Relaxed surfaces of Ta3Ge (P42/n)

Miller indices refer to the conventional cell with roughly a = 10.2 Å, c = 5.2 Å. A slab's termination, or an adsorbate's site, needn't be the most stable one. Unless it was free, the lattice is the bulk crystal's, which may come from another functional.

A (110) slab (16 Ge and 48 Ta atoms), relaxed in PBEsol:
64
Lattice="5.2114 0 0 0 14.4343 0 0 0 27.9051" pbc="T T F"
Ge 0.296 5.509 7.65
Ge 4.915 12.726 7.65
Ta 4.073 3.358 7.806
Ta 1.138 10.575 7.806
Ta 2.866 5.856 7.891
Ta 2.346 13.073 7.891
Ta 0.071 0.851 8.211
Ge 2.655 1.221 8.208
Ta 5.141 8.069 8.211
Ge 2.557 8.438 8.208
Ta 1.469 3.49 9.002
Ta 3.743 10.708 9.002
Ta 1.441 6.458 10.115
Ta 3.771 13.675 10.115
Ta 4.17 4.93 10.216
Ta 1.041 12.148 10.216
Ta 4.019 2.228 10.448
Ta 1.193 9.445 10.448
Ta 1.366 0.729 10.56
Ta 3.845 7.946 10.56
Ta 1.481 3.716 11.711
Ta 3.73 10.934 11.711
Ge 2.814 5.956 12.247
Ge 2.398 13.173 12.247
Ge 0.16 1.69 12.706
Ta 0.187 6.293 12.722
Ge 5.052 8.907 12.706
Ta 5.024 13.51 12.722
Ta 2.75 1.207 13.025
Ta 2.462 8.424 13.025
Ta 3.986 3.797 13.231
Ta 1.226 11.014 13.231
Ta 1.226 3.42 14.674
Ta 3.986 10.637 14.674
Ta 2.462 6.01 14.88
Ta 2.75 13.227 14.88
Ta 5.024 0.924 15.183
Ge 5.052 5.527 15.2
Ta 0.187 8.141 15.183
Ge 0.16 12.745 15.2
Ge 2.398 1.262 15.658
Ge 2.814 8.479 15.658
Ta 3.73 3.501 16.194
Ta 1.481 10.718 16.194
Ta 3.845 6.488 17.346
Ta 1.366 13.705 17.346
Ta 1.193 4.99 17.457
Ta 4.019 12.207 17.457
Ta 1.041 2.287 17.689
Ta 4.17 9.504 17.689
Ta 3.771 0.76 17.79
Ta 1.441 7.977 17.79
Ta 3.743 3.727 18.903
Ta 1.469 10.944 18.903
Ge 2.557 5.996 19.697
Ta 5.141 6.366 19.694
Ge 2.655 13.213 19.697
Ta 0.071 13.583 19.694
Ta 2.346 1.361 20.014
Ta 2.866 8.578 20.014
Ta 1.138 3.859 20.099
Ta 4.073 11.076 20.099
Ge 4.915 1.709 20.255
Ge 0.296 8.926 20.255

A (120) slab (24 Ge and 72 Ta atoms), relaxed in PBEsol with the first 46 atoms held:
96
Lattice="5.2114 0 0 0 22.8226 0 0 0 29.1995" pbc="T T F"
Ta 3.74 9.043 11.688
Ge 2.778 16.022 11.727
Ta 2.759 0.143 12.015
Ta 4.077 2.911 12.231
Ta 0.153 15.673 12.174
Ta 1.23 7.579 12.255
Ge 5.039 13.103 12.271
Ge 0.173 0.591 12.364
Ta 3.981 6.114 12.38
Ta 1.134 10.782 12.404
Ta 5.058 20.843 12.461
Ta 2.452 13.55 12.62
Ta 1.471 4.651 12.947
Ge 2.433 20.494 12.908
Ta 3.836 18.32 13.05
Ta 3.836 11.349 13.867
Ta 1.471 2.196 13.971
Ge 2.433 9.176 14.009
Ta 2.452 16.119 14.297
Ta 3.981 0.733 14.538
Ta 5.058 8.826 14.456
Ta 1.134 18.887 14.514
Ge 0.173 6.256 14.553
Ge 5.039 16.567 14.646
Ta 4.077 3.935 14.686
Ta 0.153 13.997 14.743
Ta 1.23 22.09 14.662
Ta 2.759 6.704 14.903
Ge 2.778 13.647 15.191
Ta 3.74 20.626 15.229
Ta 1.375 11.473 15.332
Ta 1.375 4.502 16.149
Ge 2.778 2.329 16.291
Ta 3.74 18.172 16.253
Ta 2.759 9.272 16.579
Ta 0.153 1.979 16.739
Ta 4.077 12.04 16.796
Ta 1.23 16.708 16.82
Ge 5.039 22.232 16.836
Ge 0.173 9.72 16.929
Ta 3.981 15.243 16.944
Ta 5.058 7.15 17.025
Ta 1.134 19.911 16.968
Ta 2.452 22.679 17.185
Ge 2.433 6.8 17.473
Ta 1.471 13.78 17.511
Ge 0.183 14.267 7.6
Ta 2.758 13.816 7.71
Ta 3.774 16.325 7.882
Ge 2.299 11.281 7.995
Ta 4.947 11.72 8.115
Ta 3.748 9.304 8.811
Ta 1.715 18.352 8.809
Ge 2.462 0.149 9.292
Ta 1.404 15.874 9.439
Ta 4.039 2.202 9.664
Ge 5.126 19.967 9.824
Ge 5.151 7.402 9.858
Ta 1.143 9.784 9.903
Ta 2.526 7.055 9.965
Ta 3.967 14.407 9.996
Ta 5.117 22.54 9.979
Ta 1.191 12.932 10.079
Ta 4.08 17.564 10.108
Ge 2.805 4.473 10.302
Ta 2.542 20.5 10.303
Ta 0.189 4.86 10.373
Ta 3.659 11.516 10.642
Ta 1.42 2.335 10.833
Ta 1.344 18.235 11.583
Ta 3.843 4.639 17.572
Ta 3.794 20.491 18.374
Ta 1.545 11.296 18.565
Ta 5.018 17.956 18.833
Ta 2.454 2.361 18.888
Ge 2.405 18.349 18.891
Ge 5.056 2.913 19.125
Ta 1.131 5.231 19.072
Ta 4.016 9.897 19.12
Ta 1.225 8.399 19.213
Ta 2.684 15.765 19.236
Ta 4.075 13.027 19.302
Ge 0.06 15.413 19.342
Ta 0.083 0.367 19.352
Ta 1.129 20.611 19.499
Ta 3.773 6.963 19.778
Ge 2.735 22.634 19.93
Ta 1.464 13.509 20.39
Ta 3.703 4.531 20.647
Ta 0.26 11.074 21.097
Ge 2.91 11.53 21.211
Ta 3.787 1.938 21.257
Ta 1.207 3.327 21.264
Ta 1.414 6.313 21.37
Ta 2.484 8.986 21.468
Ge 5.075 8.505 21.619

A (100) slab (8 Ge and 24 Ta atoms), relaxed in PBEsol with the first 13 atoms held:
32
Lattice="5.2114 0 0 0 10.2066 0 0 0 24.5897" pbc="T T F"
Ta 1.375 9.823 10.381
Ge 2.433 2.264 10.537
Ta 3.981 5.731 10.625
Ta 1.23 4.476 11.392
Ge 2.778 7.943 11.48
Ta 3.836 0.383 11.636
Ta 0.153 7.83 12.036
Ta 3.74 3.42 12.553
Ta 1.134 1.545 12.691
Ge 5.039 5.575 13.272
Ta 2.452 6.131 13.385
Ta 2.452 9.179 13.735
Ge 5.039 9.735 13.848
Ta 1.764 8.771 7.809
Ge 0.067 0.59 7.884
Ta 3.859 6.532 7.911
Ta 2.685 0.95 8.35
Ge 0.277 4.573 8.569
Ta 2.865 4.117 8.819
Ta 4.143 8.669 9.328
Ta 1.448 6.813 9.47
Ta 5.042 2.334 9.91
Ta 1.162 3.481 14.404
Ta 3.727 1.706 14.542
Ta 0.1 7.538 15.125
Ta 3.782 4.638 15.421
Ta 1.198 0.663 15.69
Ge 2.733 7.322 15.861
Ta 3.802 9.815 16.224
Ta 1.17 5.234 16.33
Ta 4.993 2.646 16.893
Ge 2.374 2.829 16.884

A (210) slab (24 Ge and 72 Ta atoms), relaxed in PBEsol with the first 48 atoms held:
96
Lattice="5.2114 0 0 0 22.8226 0 0 0 30.2758" pbc="T T F"
Ta 3.74 21.355 11.862
Ta 5.058 10.795 12.015
Ta 1.375 2.906 12.104
Ge 5.039 19.106 12.183
Ta 1.23 13.304 12.338
Ta 2.452 18.558 12.331
Ta 4.077 4.417 12.529
Ge 2.433 10.943 12.563
Ge 2.433 0.468 13.149
Ta 4.077 6.995 13.182
Ta 2.452 15.676 13.38
Ta 1.23 20.93 13.373
Ge 5.039 15.128 13.529
Ta 1.375 8.506 13.607
Ta 5.058 0.616 13.697
Ta 3.74 12.879 13.849
Ta 1.471 5.379 14.145
Ta 0.153 17.642 14.297
Ta 3.836 9.752 14.387
Ge 0.173 3.13 14.465
Ta 2.759 2.582 14.613
Ta 3.981 20.15 14.62
Ta 1.134 11.263 14.811
Ge 2.778 17.79 14.845
Ge 2.778 7.315 15.431
Ta 1.134 13.841 15.465
Ta 3.981 4.954 15.656
Ta 2.759 22.523 15.663
Ge 0.173 21.974 15.811
Ta 3.836 15.353 15.889
Ta 0.153 7.463 15.979
Ta 1.471 19.726 16.131
Ta 3.74 12.226 16.427
Ta 5.058 1.666 16.579
Ge 5.039 9.977 16.747
Ta 1.375 16.599 16.669
Ta 1.23 4.175 16.902
Ta 2.452 9.429 16.896
Ge 2.433 1.814 17.127
Ta 4.077 18.11 17.093
Ge 2.433 14.162 17.713
Ta 4.077 20.688 17.747
Ta 2.452 6.547 17.945
Ta 1.23 11.801 17.938
Ge 5.039 5.999 18.093
Ta 1.375 22.199 18.171
Ta 5.058 14.31 18.261
Ta 3.74 3.75 18.413
Ta 5.048 19.979 7.691
Ge 2.435 19.91 7.784
Ta 1.194 22.268 8.04
Ge 4.944 1.533 8.606
Ta 2.372 1.816 8.954
Ta 1.227 17.915 9.234
Ta 3.738 22.028 9.23
Ge 0.141 12.246 9.755
Ta 0.093 3.803 9.937
Ta 1.454 14.558 9.926
Ta 3.842 19 9.851
Ge 2.681 4.157 10.078
Ta 2.766 11.893 10.221
Ta 1.197 20.446 10.248
Ta 4.065 6.324 10.387
Ge 2.969 16.518 10.615
Ta 1.057 0.208 10.874
Ge 0.268 8.391 10.999
Ta 3.989 14.073 11.18
Ta 3.789 1.654 11.267
Ta 2.855 8.778 11.257
Ta 0.252 16.569 11.443
Ta 1.455 6.051 11.529
Ta 1.458 19.081 18.758
Ta 0.092 8.509 18.873
Ta 3.788 0.655 19.012
Ta 2.866 16.364 19.01
Ta 3.976 11.013 19.153
Ge 0.272 16.733 19.269
Ta 1.047 2.148 19.398
Ge 2.696 8.68 19.383
Ta 4.068 18.808 19.898
Ta 1.18 4.773 20.074
Ta 2.835 13.198 20.103
Ge 2.683 20.983 20.214
Ta 0.094 21.346 20.349
Ta 3.813 6.256 20.407
Ge 0.266 12.905 20.492
Ta 1.402 10.505 20.816
Ta 3.702 3.162 21.057
Ta 2.363 0.542 21.308
Ta 1.352 7.472 21.25
Ta 4.153 8.979 21.492
Ge 4.941 0.833 21.642
Ta 3.827 11.458 21.952
Ta 1.17 2.949 22.216
Ge 2.498 5.244 22.52
Ta 5.113 5.362 22.528
